Relaxed structures from a DFT study of interstitial H in amorphous In-Ga oxide (In:Ga = 1:2)

They can include metastable forms and reference structures, such as a clean host or a free molecule. Learned potentials proposed many of the starting structures, and made any amorphous part.

A periodic cell (Ga48HIn24O108, charge -1), relaxed in r2SCAN:
181
Lattice="12.9683 0 0 0 12.9683 0 0 0 12.9683" pbc="T T T"
O 8.287 1.962 0.075
O 6.538 12.522 0.071
O 10.959 10.117 0.16
O 6.833 4.671 0.336
In 8.575 5.913 0.328
In 3.475 6.123 0.458
Ga 4.487 2.458 0.639
In 10.681 3.228 0.62
O 10.225 7.145 0.592
O 3.512 11.1 0.62
Ga 4.789 12.405 0.657
Ga 1.415 11.64 0.794
O 12.164 4.913 0.903
O 9.242 11.977 0.892
Ga 7.992 0.35 0.976
O 5.319 8.954 1.09
O 1.012 9.859 1.103
O 12.507 12.213 1.139
Ga 12.7 1.09 1.23
Ga 0.895 4.149 1.153
O 1.718 0.361 1.445
H 5.567 5.064 1.41
Ga 7.198 9.071 1.438
Ga 7.418 3.376 1.476
O 6.048 2.125 1.633
Ga 11.694 6.6 1.578
O 9.139 4.114 1.75
Ga 11.1 11.14 1.707
O 10.945 1.581 1.833
O 7.563 7.088 1.926
O 2.984 7.616 2.005
O 3.344 2.578 2.093
O 2.1 5.164 2.106
O 4.924 5.458 2.056
O 0.538 2.644 2.15
O 4.546 12.943 2.463
O 0.051 7.317 2.597
Ga 4.336 8.649 2.603
O 8.708 9.309 2.57
O 6.556 10.796 2.552
Ga 2.877 0.89 2.728
Ga 0.455 9.313 2.844
O 7.989 0.548 2.856
O 11.641 9.71 2.942
O 10.435 6.27 3.07
O 6.999 4.213 3.196
Ga 1.757 6.827 3.195
Ga 8.965 7.616 3.239
In 8.413 11.338 3.277
O 10.446 11.894 3.348
Ga 6.288 6.043 3.424
In 3.562 4.18 3.483
Ga 5.173 11.489 3.528
O 1.203 10.991 3.586
In 10.254 1.025 3.693
In 6.114 1.406 3.684
In 8.996 4.547 3.833
O 5.522 7.798 3.753
O 3.996 10.116 3.753
Ga 0.286 2.642 3.993
O 1.598 8.495 4.131
O 12.434 1.03 4.214
O 7.991 6.398 4.418
O 2.452 0.541 4.485
O 9.941 2.915 4.524
O 4.421 2.506 4.635
O 12.399 4.13 4.603
O 2.446 5.705 4.598
Ga 11.239 6.561 4.737
O 5.044 5.279 4.782
Ga 2.326 10.054 4.836
O 5.749 12.61 4.834
In 10.933 10.071 4.898
In 0.603 12.467 4.946
O 1.837 3.143 5.017
O 10.018 8.008 4.968
O 8.919 10.606 5.18
O 7.134 2.323 5.268
O 12.917 6.538 5.324
Ga 0.886 4.87 5.614
In 5.33 8.622 5.631
O 9.54 0.445 5.652
Ga 3.006 1.762 5.831
In 5.677 3.641 5.947
O 10.166 5.495 5.87
Ga 3.622 5.997 6.142
O 3.356 9.136 6.115
O 12.471 9.206 6.08
Ga 8.795 6.878 6.21
In 10.975 3.525 6.271
O 1.529 11.133 6.273
O 11.859 11.745 6.286
Ga 8.255 1.504 6.444
O 7.447 8.23 6.447
O 6.112 10.4 6.405
Ga 7.902 10.012 6.53
Ga 0.5 7.726 6.645
Ga 10.87 0.218 6.895
In 5.43 12.27 6.948
O 11.888 1.758 7.003
O 3.849 4.349 7.029
O 1.905 6.372 6.962
O 4.887 7.068 6.957
O 4.394 1.154 7.091
O 1.708 1.176 7.245
O 0.121 4.115 7.237
O 9.191 2.816 7.328
O 7.678 5.753 7.253
Ga 0.011 10.532 7.401
O 7.295 0.347 7.574
Ga 2.976 9.714 7.803
O 3.615 11.464 7.886
O 6.149 3.341 7.955
O 9.646 7.699 8.007
O 8.823 10.556 8.027
Ga 0.415 2.337 8.055
O 12.514 6.881 8.137
O 1.244 8.999 8.065
In 6.575 7.238 8.23
Ga 2.327 12.718 8.347
In 8.061 4.127 8.435
O 9.988 -0.001 8.514
Ga 4.621 4.617 8.689
In 1.193 5.399 8.703
O 11.775 9.699 8.73
Ga 10.794 6.512 8.794
Ga 8.193 12.162 8.789
Ga 9.958 9.356 8.871
O 0.778 11.727 8.888
In 5.15 1.617 9.017
O 10.029 4.871 9.016
O 4.005 8.951 9.128
O 6.249 11.589 9.141
O 1.381 3.385 9.431
O 5.782 5.809 9.525
Ga 0.011 8.345 9.519
O 6.964 8.826 9.517
O 12.551 1.473 9.633
O 3.16 5.492 9.63
O 3.309 0.517 9.766
Ga 5.432 9.958 9.787
Ga 10.917 0.646 9.974
O 4.604 3.315 10.027
O 1.166 6.999 10.287
O 7.704 3.696 10.47
O 11.445 7.132 10.451
O 6.497 1.129 10.574
O 9.833 2.06 10.575
Ga 10.311 3.92 10.564
In 3.479 7.371 10.613
Ga 0.076 11.435 10.627
O 12.159 4.142 10.682
O 9.609 9.34 10.668
O 8.321 12.22 10.702
O 11.349 12.12 10.944
Ga 0.18 2.557 11.033
In 2.863 3.778 11.044
O 0.116 9.586 11.034
Ga 6.449 12.293 11.099
Ga 8.027 2.032 11.191
In 6.177 4.875 11.363
Ga 7.14 8.317 11.352
O 5.247 8.45 11.396
O 5.092 11.018 11.35
Ga 2.657 0.478 11.493
O 7.617 6.584 11.545
O 1.833 2.081 11.746
In 12.843 5.843 11.665
O 1.427 12.069 11.835
O 2.756 8.83 11.998
In 9.48 11.041 11.987
In 10.891 8.39 12.057
O 9.844 4.525 12.188
O 1.489 4.696 12.425
Ga 1.03 8.88 12.529
O 12.277 2.124 12.643
O 4.365 3.966 12.589
Ga 4.335 9.684 12.583
O 4.095 0.87 12.659
O 7.783 9.446 12.668
O 12.787 7.521 12.882

A periodic cell (Ga48HIn24O108, charge -1), relaxed in HSE06:
181
Lattice="12.9683 0 0 0 12.9683 0 0 0 12.9683" pbc="T T T"
O 8.24 1.941 0.067
O 11.005 10.115 0.139
O 6.539 12.501 0.061
In 8.545 5.897 0.347
O 6.82 4.663 0.358
In 3.468 6.181 0.493
O 3.534 11.096 0.543
Ga 4.493 2.454 0.64
In 10.704 3.265 0.64
O 10.193 7.12 0.624
Ga 4.793 12.398 0.65
Ga 1.397 11.653 0.77
O 9.315 12.021 0.769
Ga 8.008 0.314 0.956
O 12.149 4.923 0.951
O 5.322 8.971 1.138
O 1.008 9.877 1.091
O 12.495 12.234 1.123
Ga 12.695 1.107 1.21
Ga 0.88 4.165 1.167
O 1.714 0.355 1.445
H 5.546 5.05 1.435
Ga 7.207 9.014 1.448
Ga 7.414 3.359 1.473
Ga 11.685 6.612 1.591
O 6.038 2.124 1.657
Ga 11.084 11.155 1.683
O 10.956 1.611 1.834
O 9.129 4.093 1.757
O 7.556 7.046 1.973
O 0.541 2.644 2.148
O 3.352 2.579 2.094
O 2.076 5.168 2.134
O 4.912 5.448 2.08
O 3 7.614 2.075
O 4.531 12.925 2.45
O 0.059 7.344 2.573
Ga 4.358 8.643 2.646
O 8.681 9.281 2.614
O 6.567 10.802 2.582
Ga 2.877 0.892 2.716
O 7.984 0.514 2.831
Ga 0.459 9.324 2.834
O 11.654 9.754 2.954
O 10.437 6.268 3.095
O 6.999 4.21 3.197
Ga 1.744 6.832 3.225
Ga 8.956 7.59 3.273
In 8.396 11.312 3.33
O 10.392 11.903 3.297
Ga 6.284 6.022 3.443
In 3.548 4.177 3.489
Ga 5.171 11.491 3.523
O 1.228 10.982 3.567
In 10.248 1.024 3.666
In 6.12 1.4 3.679
In 8.982 4.538 3.822
O 5.532 7.785 3.797
O 3.998 10.122 3.759
Ga 0.28 2.622 3.985
O 12.423 1.015 4.219
O 1.57 8.499 4.152
O 2.432 0.548 4.47
O 9.916 2.911 4.512
O 8 6.369 4.454
O 4.407 2.496 4.639
O 12.384 4.099 4.613
O 2.435 5.694 4.623
O 5.034 5.255 4.799
Ga 11.227 6.539 4.769
Ga 2.336 10.044 4.832
O 5.733 12.623 4.822
In 10.942 10.037 4.9
In 0.603 12.442 4.895
O 1.827 3.134 4.996
O 10.016 7.991 4.99
O 8.955 10.598 5.209
O 7.114 2.314 5.264
O 12.916 6.52 5.325
O 9.563 0.467 5.63
Ga 0.877 4.845 5.596
In 5.347 8.616 5.662
Ga 2.997 1.753 5.821
O 10.177 5.486 5.909
In 5.646 3.61 5.958
O 3.379 9.145 6.117
O 12.469 9.197 6.079
In 10.959 3.509 6.248
Ga 3.62 5.997 6.157
Ga 8.796 6.866 6.239
O 1.531 11.133 6.242
O 11.876 11.748 6.253
Ga 8.268 1.515 6.419
O 6.137 10.408 6.375
O 7.45 8.224 6.482
Ga 7.917 9.999 6.541
Ga 0.496 7.72 6.647
Ga 10.903 0.23 6.856
In 5.452 12.278 6.926
O 11.897 1.784 7.006
O 3.84 4.358 7.045
O 1.923 6.427 6.982
O 4.894 7.064 6.97
O 4.394 1.134 7.1
O 0.166 4.134 7.231
O 1.737 1.221 7.27
O 9.181 2.829 7.316
O 7.698 5.761 7.298
Ga 0.026 10.539 7.375
O 7.331 0.331 7.529
Ga 2.972 9.724 7.795
O 6.145 3.32 7.948
O 3.625 11.468 7.854
O 9.661 7.715 8.021
O 8.812 10.55 8.042
Ga 0.434 2.381 8.058
O 12.508 6.89 8.147
O 1.244 9.018 8.057
In 6.565 7.208 8.255
Ga 2.359 12.736 8.332
In 8.045 4.113 8.444
O 10.027 0.007 8.48
Ga 4.611 4.605 8.701
In 1.215 5.433 8.691
O 11.788 9.727 8.703
Ga 10.789 6.516 8.813
Ga 8.222 12.185 8.758
Ga 9.982 9.371 8.866
O 0.801 11.758 8.854
In 5.134 1.6 9.029
O 9.994 4.893 9.053
O 3.997 8.992 9.147
O 6.255 11.612 9.093
O 1.36 3.458 9.46
O 5.811 5.748 9.525
Ga 12.959 8.373 9.514
O 12.566 1.547 9.626
O 6.888 8.777 9.573
O 3.174 5.53 9.652
Ga 5.453 10.008 9.687
O 3.335 0.475 9.775
Ga 10.944 0.716 9.912
O 4.528 3.281 9.985
O 1.147 7.016 10.275
O 7.675 3.662 10.465
O 11.423 7.183 10.455
O 6.497 1.09 10.556
O 9.823 2.069 10.559
Ga 10.286 3.933 10.587
In 3.415 7.405 10.603
Ga 0.132 11.459 10.587
O 12.121 4.186 10.711
O 9.67 9.442 10.66
O 8.35 12.23 10.659
O 11.416 12.196 10.892
Ga 0.189 2.628 11.043
O 0.159 9.628 10.991
In 2.862 3.825 11.072
Ga 6.496 12.255 11.102
Ga 8.016 2.01 11.188
O 5.23 10.88 11.335
In 6.188 4.858 11.38
Ga 7.021 8.24 11.407
Ga 2.664 0.503 11.492
O 7.615 6.532 11.542
O 5.161 8.248 11.521
O 1.843 2.099 11.713
In 12.842 5.883 11.651
O 1.431 12.099 11.825
In 9.712 11.19 11.871
O 2.717 8.812 12.024
In 10.759 8.371 12.086
O 9.805 4.504 12.214
O 1.41 4.654 12.412
O 4.409 3.928 12.549
Ga 0.977 8.902 12.518
O 12.279 2.155 12.642
Ga 4.337 9.629 12.587
O 4.095 0.867 12.667
O 7.798 9.273 12.695
O 12.726 7.546 12.861

A periodic cell (Ga48In24O108), relaxed in r2SCAN:
180
Lattice="12.9683 0 0 0 12.9683 0 0 0 12.9683" pbc="T T T"
O 6.521 12.511 0.025
O 11.061 10.153 0.071
O 6.796 4.673 0.204
In 8.526 5.893 0.29
O 3.525 11.102 0.448
In 10.327 2.989 0.468
Ga 4.762 12.429 0.591
Ga 4.436 2.554 0.705
O 10.114 7.165 0.668
Ga 1.414 11.672 0.75
O 12.128 4.996 0.775
O 9.267 11.941 0.806
Ga 8.012 0.325 0.915
In 3.447 5.783 0.869
O 5.254 8.902 1.129
O 1.042 9.896 1.094
O 12.501 12.246 1.088
Ga 12.644 1.123 1.174
Ga 0.772 4.21 1.162
O 1.742 0.363 1.429
Ga 7.15 8.947 1.432
Ga 11.669 6.643 1.539
O 6.049 2.18 1.603
Ga 7.12 3.668 1.651
O 8.97 4.082 1.719
Ga 11.105 11.137 1.661
O 10.896 1.553 1.805
O 7.486 6.999 1.949
O 2.932 7.499 1.962
O 0.481 2.644 2.078
O 3.323 2.579 2.166
O 1.916 5.08 2.311
O 4.8 5.29 2.339
O 4.559 12.934 2.407
O 8.685 9.248 2.534
O 6.553 10.741 2.508
O 0.002 7.328 2.627
Ga 4.254 8.586 2.621
Ga 2.887 0.868 2.725
O 7.969 0.495 2.792
Ga 0.452 9.327 2.814
O 11.635 9.708 2.885
O 10.44 6.23 3.057
Ga 8.951 7.566 3.194
In 8.408 11.28 3.212
Ga 1.683 6.795 3.273
O 10.428 11.876 3.299
O 6.957 4.235 3.4
Ga 5.169 11.452 3.446
Ga 6.177 6.028 3.481
In 3.539 4.154 3.638
O 3.931 10.136 3.647
O 1.161 10.994 3.596
In 10.241 1.006 3.662
In 6.13 1.371 3.651
In 9.029 4.568 3.807
O 5.445 7.799 3.806
Ga 0.28 2.643 3.928
O 1.66 8.514 4.047
O 12.437 1.034 4.19
O 8.001 6.418 4.411
O 2.492 0.508 4.49
O 9.934 2.908 4.489
O 12.41 4.131 4.571
O 4.449 2.487 4.68
O 2.449 5.728 4.712
Ga 11.29 6.574 4.699
Ga 2.339 10.076 4.793
In 10.939 10.063 4.849
O 5.738 12.564 4.773
O 10.061 8.01 4.939
In 0.627 12.484 4.939
O 1.845 3.123 4.961
O 5.065 5.327 5
O 8.921 10.61 5.146
O 7.114 2.257 5.265
O -0.001 6.546 5.33
O 9.585 0.438 5.614
Ga 0.897 4.846 5.572
In 5.344 8.627 5.692
Ga 3.03 1.755 5.822
O 10.215 5.509 5.836
In 5.702 3.616 5.986
O 12.503 9.223 6.037
Ga 8.821 6.891 6.136
O 3.384 9.213 6.09
In 10.981 3.539 6.225
O 11.911 11.769 6.235
Ga 3.649 6.036 6.254
O 1.584 11.129 6.282
Ga 8.303 1.501 6.394
O 7.47 8.255 6.421
Ga 7.907 10.048 6.507
O 6.105 10.414 6.524
Ga 0.512 7.751 6.673
Ga 10.943 0.257 6.823
In 5.466 12.355 6.876
O 11.934 1.811 6.992
O 4.417 1.202 7.123
O 3.794 4.365 7.133
O 1.971 6.54 7.081
O 4.876 7.155 7.101
O 1.748 1.241 7.226
O 0.194 4.167 7.213
O 7.735 5.745 7.178
O 9.224 2.811 7.287
Ga 0.019 10.554 7.367
O 7.356 0.338 7.517
Ga 2.909 9.893 7.717
O 3.675 11.589 7.896
Ga 0.489 2.423 8.022
O 6.153 3.317 7.982
O 9.6 7.759 8.039
O 8.796 10.589 8.021
O 12.486 6.938 8.148
O 1.232 9.07 8.074
In 6.684 7.224 8.204
In 8.089 4.129 8.376
Ga 2.372 12.823 8.363
O 10.086 12.965 8.448
Ga 4.637 4.658 8.729
In 1.2 5.467 8.703
O 11.772 9.777 8.697
Ga 8.267 12.23 8.749
Ga 10.766 6.577 8.808
O 0.833 11.805 8.836
Ga 9.964 9.422 8.854
O 10.055 4.91 8.975
In 5.122 1.679 9.075
O 3.92 9.172 9.128
O 6.327 11.664 9.187
O 1.46 3.493 9.429
O 5.954 5.722 9.429
Ga 12.922 8.419 9.527
O 12.694 1.545 9.582
O 6.804 8.759 9.591
Ga 5.467 10.068 9.595
O 3.231 5.608 9.729
O 3.272 0.654 9.814
Ga 11.051 0.736 9.826
O 4.671 3.413 10.157
O 1.116 7.046 10.277
O 7.848 3.535 10.372
In 3.303 7.588 10.379
O 9.975 2.088 10.475
Ga 10.309 3.965 10.525
O 11.374 7.262 10.464
O 6.431 1.099 10.588
O 9.62 9.597 10.636
Ga 0.202 11.498 10.571
O 12.198 4.234 10.661
O 8.42 12.472 10.666
O 11.502 12.261 10.871
Ga 8.137 1.804 11.027
Ga 0.137 2.623 11.042
O 0.263 9.679 10.963
In 2.84 3.91 11.067
Ga 6.495 12.235 11.09
In 6.363 4.763 11.213
O 7.734 6.494 11.386
Ga 6.897 8.119 11.387
O 5.302 10.707 11.353
Ga 2.62 0.648 11.547
O 5.041 7.907 11.602
In 12.78 5.931 11.714
O 1.785 2.261 11.835
In 9.817 11.339 11.84
O 1.445 12.196 11.82
In 10.546 8.409 12.089
O 2.692 8.617 12.119
O 9.85 4.544 12.16
Ga 0.933 8.905 12.532
O 12.172 2.128 12.586
O 1.642 5.024 12.565
Ga 4.314 9.527 12.58
O 4.087 0.984 12.677
O 4.212 4.127 12.708
O 7.75 9.096 12.671
O 8.489 1.779 12.848
O 12.622 7.628 12.884
